Relaxed structures from a DFT study of an O vacancy near the interface of amorphous Al2O3 on amorphous InGaZn4O7

They can include metastable forms and reference structures, such as a clean host or a free molecule. Learned potentials proposed many of the starting structures, and made any amorphous part.

A reaction's end (Al52Ga11HIn11O154Zn44, charge +1), relaxed in HSE06:
273
Lattice="11 0 0 0 11 0 0 0 25.5228" pbc="T T T"
Al 3.631 1.346 0.042
Zn 3.59 4.395 0.039
Zn 0.567 1.341 0.184
O 5.538 3.894 0.158
O 8.571 7.756 0.164
Al 10.705 4.584 0.338
Zn 2.245 6.984 0.374
Zn 10.526 7.905 0.41
Zn 5.104 8.635 0.372
Ga 6.652 0.497 0.505
O 7.013 9.729 0.569
In 7.584 5.822 0.658
O 3.216 8.846 0.77
Zn 8.623 2.298 1.408
O 3.009 5.614 1.419
O 6.025 7.199 1.417
O 3.974 1.861 1.697
O 10.439 1.56 1.817
O 6.878 1.363 2.107
O 7.78 3.985 2.053
O 10.881 4.478 2.119
O 0.887 7.603 2.084
In 7.756 8.448 2.105
In 5.732 3.199 2.257
Zn 4.472 6.526 2.375
O 8.677 6.588 2.546
Zn 1.379 5.696 2.566
Zn 2.382 8.904 2.604
Zn 10.704 10.898 2.769
O 9.545 9.353 2.939
O 1.685 10.69 3.038
Ga 3.071 0.967 3.051
Zn 0.338 2.79 3.156
O 4.874 4.872 3.296
Zn 10.496 7.686 3.512
In 8.943 4.823 3.631
O 3.806 7.919 3.617
O 6.969 9.588 3.623
O 2.182 2.443 3.8
O 4.401 0.016 3.865
Zn 6.309 0.653 3.863
O 5.55 2.55 4.357
O 1.966 5.464 4.441
Zn 5.307 8.944 4.428
In 3.448 3.856 4.626
Ga 8.646 10.006 4.585
O 10.207 3.396 4.683
O 10.277 0.159 4.767
Zn 5.765 5.702 4.817
O 0.93 8.394 4.85
O 9.967 6.315 5.016
Zn 2.609 7.314 5.063
Zn 1.052 10.348 5.091
O 7.588 5.013 5.278
O 7.678 0.422 5.353
O 6.343 7.357 5.533
In 0.388 4.831 5.723
Zn 4.244 0.427 5.759
O 8.914 8.631 5.787
Zn 9.405 1.539 5.923
Ga 8.119 6.859 5.89
O 4.638 4.644 6.081
O 2.379 0.19 6.226
In 6.435 3.22 6.183
O 5.131 9.727 6.204
In 10.749 7.943 6.56
O 1.787 3.574 6.668
O 3.216 7.735 6.845
Zn 6.649 10.808 6.921
O 5.362 1.453 7.027
Zn 1.496 1.653 7.027
O 8.167 2.448 7.149
Zn 5.253 8.081 7.172
O 0.549 6.157 7.41
Zn 2.703 9.579 7.494
O 10.677 1.46 7.592
O 0.713 9.385 7.602
O 8.706 6.891 7.72
Zn 4.666 5.111 7.973
O 6.234 4.038 8.2
Zn 2.297 6.801 8.243
Zn 9.671 2.855 8.536
Ga 1.945 3.838 8.516
O 5.586 6.77 8.519
O 6.828 9.767 8.525
Zn 4.212 1.181 8.572
Zn 0 10.827 8.636
Zn 6.953 2.338 8.79
Zn 7.289 5.639 8.807
O 2.541 2.128 8.888
Zn 10.231 5.711 8.919
O 3.826 10.302 8.928
O 3.091 5.125 9.107
In 8.336 8.514 9.087
O 8.761 4.476 9.338
O 0.371 3.999 9.419
O 9.492 10.114 9.747
O 2.395 7.733 9.883
O 5.636 1.418 9.954
O 8.538 2.041 10.079
Zn 5.728 10.29 10.119
O 1.178 10.977 10.22
O 10.451 7.074 10.275
O 7.529 7.132 10.4
Zn 5.519 7.314 10.374
In 2.855 9.629 10.694
Ga 8.573 0.381 10.852
In 2.111 1.709 10.959
Ga 1.087 7.268 11.047
Ga 8.371 3.67 11.07
Zn 3.453 5.112 11.205
O 4.786 8.892 11.259
Ga 5.364 2.478 11.417
O 6.577 3.878 11.391
Zn 0.363 4.403 11.375
Zn 10.823 10.01 11.364
O 3.669 3.185 11.504
O 7.119 10.559 11.5
Zn 8.977 6.913 11.692
O 3.362 0.319 11.908
O 9.537 4.873 11.863
O 4.918 6.18 11.902
O 1.68 5.768 12.037
O 1.175 8.816 12.031
O 9.826 0.419 12.181
O 0.717 2.67 12.171
O 9.345 8.582 12.675
Zn 6.342 5.236 12.823
O 8.389 2.494 12.953
Zn 4.702 7.861 12.962
Zn 7.687 9.473 12.951
Ga 10.184 1.983 13.147
O 5.553 1.612 13.169
Al 4.021 0.555 13.486
O 7.888 6.161 13.658
Zn 10.995 8.603 13.655
Zn 9.567 5.234 13.8
O 2.984 7.538 13.869
Ga 7.211 1.641 14.033
Al 1.924 6.097 13.96
Zn 1.571 2.685 14.128
H 5.774 4.317 14.106
O 0.133 6.671 14.15
O 6.371 8.397 14.122
Zn 4.335 3.343 14.165
O 2.663 4.459 14.233
O 0.204 1.23 14.431
O 3.219 1.734 14.415
O 10.477 3.7 14.379
O 4.206 9.999 14.393
O 7.225 10.766 14.583
O 1.217 9.603 14.863
Al 7.557 7.299 14.984
Al 2.837 8.893 14.972
Al 5.788 9.789 15.276
Al 0.352 10.988 15.579
O 7.81 1.84 15.832
O 1.692 6.075 15.915
O 9.091 7.75 15.858
O 4.248 5.679 16.018
Al 0.046 6.771 15.976
O 9.69 10.38 15.996
Al 8.12 0.139 16.119
O 4.933 3.247 16.104
Al 10.719 3.767 16.088
Al 2.734 4.608 16.109
O 1.451 3.286 16.249
O 6.681 6.441 16.216
Al 5.815 4.854 16.32
O 5.385 0.16 16.57
O 10.096 5.406 16.573
O 3.196 8.384 16.614
O 6.514 8.96 16.692
O 7.414 4.22 17.004
Al 9.726 8.93 17.016
O 0.904 0.568 17.061
Al 4.929 1.807 17.105
O 0.325 8.181 17.088
O 9.829 2.916 17.27
Al 1.653 2.018 17.502
Al 7.975 2.566 17.541
Al 3.548 6.515 17.453
Al 8.639 5.331 17.614
Al 6.454 7.467 17.791
O 7.736 10.999 17.831
O 3.339 1.559 17.889
O 3.011 4.741 17.89
Al 1.914 8.635 17.855
Al 6.09 10.252 18.023
O 6.215 2.354 18.249
O 5.1 6.44 18.397
O 7.829 6.606 18.541
O 2.473 7.205 18.661
O 9.482 9.424 18.697
O 2.236 10.05 18.819
O 1.124 2.93 18.914
O 5.886 8.779 19.03
O 8.816 1.901 19.105
Al 10.23 3.057 19.123
Al 3.345 0.366 19.228
O 9.213 4.577 19.157
O 5.105 0.141 19.341
Al 8.959 0.143 19.289
Al 2.514 4.179 19.466
Al 5.771 3.103 19.759
O 3.964 3.129 20.083
O 6.493 4.698 20.082
O 1.163 5.281 20.082
Al 5.223 5.926 20.099
O 0.753 8.414 20.124
Al 10.026 8.513 20.087
Al 8.204 5.632 20.186
O 10.684 0.245 20.267
Al 2.051 6.951 20.356
Al 1.205 10.15 20.412
O 9.33 7.016 20.48
O 3.595 5.592 20.634
Al 5.025 8.651 20.583
O 7.756 10.793 20.581
O 2.461 0.436 20.771
Al 6.114 0.359 20.908
O 10.579 3.008 20.948
O 3.308 8.343 20.991
O 5.897 2.08 21.175
O 5.871 7.175 21.179
Al 0.609 4.341 21.434
Al 10.765 1.41 21.685
O 9.55 9.196 21.664
O 5.299 9.986 21.666
Al 4.224 2.654 21.85
O 2.238 3.737 22.044
O 8.399 5.556 22.043
O 1.852 6.631 22.145
Al 9.043 7.301 22.209
Al 8.416 10.479 22.245
O 0.967 10.081 22.345
O 9.245 1.124 22.526
Al 3.309 5.34 22.514
Al 2.365 0.322 22.57
O 3.964 1.153 22.764
O 4.733 4.095 22.811
Al 2.989 8.071 22.759
O 1.085 1.614 22.941
O 6.842 0.327 22.985
O 10.815 4.801 22.961
O 7.643 7.953 23
Al 5.991 7.227 23.087
O 4.23 6.834 23.154
Al 8.982 4.579 23.349
O 10.458 7.492 23.276
O 7.577 3.384 23.396
Al 10.634 9.312 23.366
Al 5.072 10.565 23.393
Al 7.907 1.662 23.546
O 3.265 9.851 23.486
Al 0.84 6.35 23.658
Al 1.668 3.265 23.78
O 8.978 9.947 23.903
Al 6.062 4.223 23.995
O 2.296 5.087 24.08
O 5.764 8.87 24.087
O 6.554 5.886 24.205
O 1.953 7.868 24.22
Al 7.711 8.892 24.557
O 3.038 2.737 24.764
Al 2.133 9.577 25.004
O 5.057 0.411 25.08
O 0.412 3.167 25.097
O 9.094 4.741 25.125
O 0.314 9.541 25.072
O 8.017 1.472 25.267
O 0.36 6.15 25.419
O 2.186 0.322 25.512

A reaction's end (Al52Ga11HIn11O154Zn44, charge +1), relaxed in HSE06:
273
Lattice="11 0 0 0 11 0 0 0 25.5228" pbc="T T T"
Al 3.649 1.365 0.034
Zn 3.613 4.422 0.03
O 8.573 7.75 0.146
Zn 0.586 1.365 0.191
O 5.573 3.943 0.154
Al 10.715 4.599 0.342
Zn 2.244 7.007 0.402
Zn 10.529 7.912 0.403
Zn 5.115 8.64 0.367
Ga 6.673 0.503 0.497
In 7.583 5.818 0.643
O 7.028 9.734 0.565
O 3.232 8.861 0.783
Zn 8.643 2.308 1.405
O 3.021 5.62 1.424
O 6.038 7.196 1.406
O 3.989 1.88 1.692
O 10.452 1.565 1.818
O 6.899 1.373 2.098
O 7.792 3.994 2.054
O 10.886 4.489 2.123
O 0.902 7.607 2.072
In 7.766 8.447 2.094
In 5.745 3.204 2.255
Zn 4.488 6.529 2.372
O 8.711 6.602 2.546
Zn 1.387 5.703 2.571
Zn 2.388 8.909 2.63
Zn 10.742 10.898 2.78
O 9.552 9.364 2.92
Ga 3.079 0.968 3.041
O 1.702 10.696 3.027
Zn 0.347 2.798 3.155
O 4.903 4.88 3.3
Zn 10.497 7.687 3.496
In 8.951 4.834 3.634
O 3.817 7.907 3.624
O 6.969 9.564 3.624
O 4.428 0.01 3.825
Zn 6.334 0.631 3.83
O 2.195 2.453 3.787
O 5.545 2.532 4.359
O 1.969 5.463 4.444
Zn 5.296 8.949 4.441
In 3.456 3.87 4.602
Ga 8.66 9.995 4.568
O 10.208 3.392 4.683
O 10.286 0.151 4.763
Zn 5.762 5.732 4.837
O 0.945 8.372 4.817
O 9.978 6.302 5.029
Zn 2.627 7.305 5.078
Zn 1.027 10.322 5.199
O 7.68 0.4 5.336
O 7.588 5.027 5.279
O 6.352 7.376 5.573
Zn 4.303 0.508 5.701
In 0.386 4.843 5.732
O 8.939 8.615 5.758
Zn 9.419 1.552 5.879
Ga 8.127 6.869 5.92
O 4.64 4.639 6.071
O 2.443 0.258 6.171
In 6.451 3.23 6.16
O 5.058 9.74 6.209
In 10.762 7.936 6.545
O 1.777 3.616 6.683
O 3.247 7.716 6.858
Zn 6.657 10.756 6.888
O 5.416 1.439 7.042
Zn 1.526 1.685 6.99
O 8.173 2.428 7.117
Zn 5.355 8.121 7.238
O 0.538 6.182 7.448
O 0.773 9.489 7.389
Zn 2.83 9.606 7.369
O 10.702 1.475 7.551
O 8.705 6.901 7.749
Zn 4.656 5.088 7.963
O 6.228 4.005 8.184
Zn 2.311 6.829 8.263
O 6.814 9.577 8.415
Zn 9.671 2.837 8.477
Ga 1.929 3.857 8.533
O 5.57 6.729 8.539
Zn 0.027 10.813 8.543
Zn 4.211 1.182 8.554
Zn 6.914 2.269 8.731
O 2.539 2.131 8.835
Zn 7.278 5.628 8.763
O 3.848 10.286 8.909
Zn 10.22 5.737 8.951
O 3.081 5.152 9.107
O 8.769 4.45 9.242
In 8.352 8.466 9.253
O 0.376 4.018 9.466
O 9.584 10.095 9.701
O 5.658 1.308 9.93
O 2.17 7.807 9.88
O 8.544 1.982 10.045
Zn 5.715 10.188 10.005
O 1.207 10.978 10.14
O 10.261 7.052 10.404
Zn 5.529 7.19 10.42
O 7.504 7.024 10.457
In 2.865 9.608 10.652
Ga 8.591 0.315 10.779
In 2.107 1.709 10.915
Ga 8.33 3.669 10.912
Ga 0.93 7.275 11.086
Zn 3.444 5.05 11.178
O 4.753 8.827 11.216
O 7.274 10.184 11.237
O 6.562 3.789 11.305
Ga 5.357 2.393 11.398
O 3.652 3.111 11.358
Zn 0.315 4.362 11.444
Zn 10.954 10.172 11.367
O 9.467 4.735 11.881
O 4.873 6.1 11.934
Zn 8.784 6.707 11.909
O 3.186 0.24 11.966
O 1.649 5.769 12.011
O 0.948 8.769 12.141
O 9.716 0.317 12.242
O 0.702 2.605 12.178
O 5.626 1.256 12.929
Zn 4.782 7.828 12.938
Zn 6.072 4.877 12.975
Zn 7.589 9.531 12.975
O 8.397 2.493 13.086
Ga 10.197 1.893 13.192
O 8.914 8.165 13.342
Al 4.029 0.523 13.451
O 7.688 5.866 13.653
Zn 8.922 4.454 13.792
Zn 10.803 8.489 13.753
Al 1.936 6.075 13.853
O 3.106 7.444 13.962
Ga 7.051 1.74 14.082
Zn 1.675 2.616 14.119
O 6.309 8.383 14.132
Zn 4.553 3.425 14.191
O 2.643 4.481 14.281
O 0.329 6.687 14.295
O 0.337 1.131 14.367
O 3.417 1.82 14.396
O 10.448 3.591 14.418
O 4.157 9.996 14.41
O 7.18 10.798 14.58
Al 7.747 7.294 14.781
O 1.169 9.535 14.874
Al 2.8 8.885 14.961
H 4.173 6.417 15.122
Al 5.762 9.797 15.261
Al 0.338 10.933 15.58
O 7.746 1.857 15.872
O 4.271 5.845 15.9
O 9.151 7.65 15.981
O 9.651 10.366 15.987
Al 8.065 0.137 16.13
Al 10.739 3.74 16.111
Al 2.786 4.484 16.132
O 6.754 6.537 16.131
Al 0.17 6.737 16.073
O 1.468 3.224 16.248
O 1.84 6.074 16.209
O 4.752 3.492 16.265
O 5.354 0.241 16.571
Al 5.846 5.045 16.605
O 10.202 5.366 16.634
O 3.176 8.412 16.616
O 6.539 9.066 16.691
O 7.454 4.284 17.045
Al 9.747 8.917 17.034
O 0.887 0.527 17.061
Al 4.887 1.899 17.099
O 0.365 8.202 17.162
O 9.84 2.87 17.282
Al 3.341 6.547 17.371
Al 1.62 1.978 17.534
Al 7.971 2.596 17.56
Al 8.697 5.424 17.598
Al 6.482 7.523 17.695
O 7.715 0.051 17.862
O 3.322 1.586 17.909
O 3.106 4.753 17.89
Al 1.934 8.711 17.904
Al 6.054 10.303 18.019
O 6.194 2.414 18.232
O 5.178 6.266 18.166
O 7.817 6.657 18.538
O 2.561 7.297 18.719
O 9.488 9.47 18.699
O 1.128 2.962 18.911
O 5.747 8.752 18.947
O 2.271 10.117 18.858
Al 10.223 3.094 19.132
O 9.246 4.635 19.145
O 8.788 1.954 19.153
Al 8.949 0.184 19.291
Al 3.374 0.431 19.275
O 5.128 0.172 19.377
Al 2.555 4.206 19.462
Al 5.79 3.117 19.774
Al 5.251 5.948 19.983
O 3.98 3.125 20.091
O 6.514 4.717 20.063
O 1.201 5.316 20.067
O 0.775 8.459 20.122
Al 10.046 8.559 20.082
Al 8.218 5.671 20.171
O 10.702 0.286 20.272
Al 2.07 6.99 20.375
Al 1.224 10.195 20.438
O 9.347 7.059 20.464
O 3.639 5.615 20.589
Al 4.999 8.677 20.564
O 7.77 10.792 20.592
O 2.472 0.49 20.806
Al 6.142 0.375 20.947
O 10.592 3.046 20.952
O 3.297 8.384 21.02
O 5.872 7.194 21.102
O 5.921 2.101 21.191
Al 0.637 4.374 21.423
Al 10.779 1.447 21.689
O 9.59 9.224 21.672
O 5.314 9.987 21.67
Al 4.239 2.666 21.86
O 2.265 3.765 22.033
O 8.431 5.583 22.028
O 1.878 6.638 22.146
Al 9.073 7.327 22.196
Al 8.44 10.489 22.251
O 0.985 10.113 22.364
O 9.261 1.14 22.53
Al 3.342 5.359 22.494
Al 2.376 0.352 22.602
O 3.988 1.166 22.781
O 4.752 4.112 22.806
Al 3.012 8.091 22.778
O 1.097 1.652 22.95
O 6.854 0.344 22.976
O 10.843 4.82 22.958
Al 6.014 7.243 23.041
O 7.655 7.989 22.956
O 4.261 6.851 23.127
Al 9.005 4.602 23.337
O 10.482 7.508 23.273
O 7.598 3.406 23.382
Al 10.653 9.33 23.373
Al 5.083 10.569 23.399
Al 7.92 1.685 23.537
O 3.285 9.864 23.502
Al 0.866 6.362 23.663
Al 1.687 3.297 23.781
O 8.99 9.957 23.91
Al 6.085 4.249 23.979
O 2.325 5.107 24.073
O 5.784 8.875 24.084
O 6.585 5.911 24.167
O 1.977 7.876 24.23
Al 7.717 8.895 24.545
O 3.065 2.761 24.757
Al 2.149 9.59 25.017
O 5.074 0.42 25.083
O 0.439 3.191 25.106
O 9.108 4.751 25.117
O 0.331 9.547 25.079
O 8.026 1.492 25.258
O 0.374 6.16 25.417
O 2.201 0.344 25.492
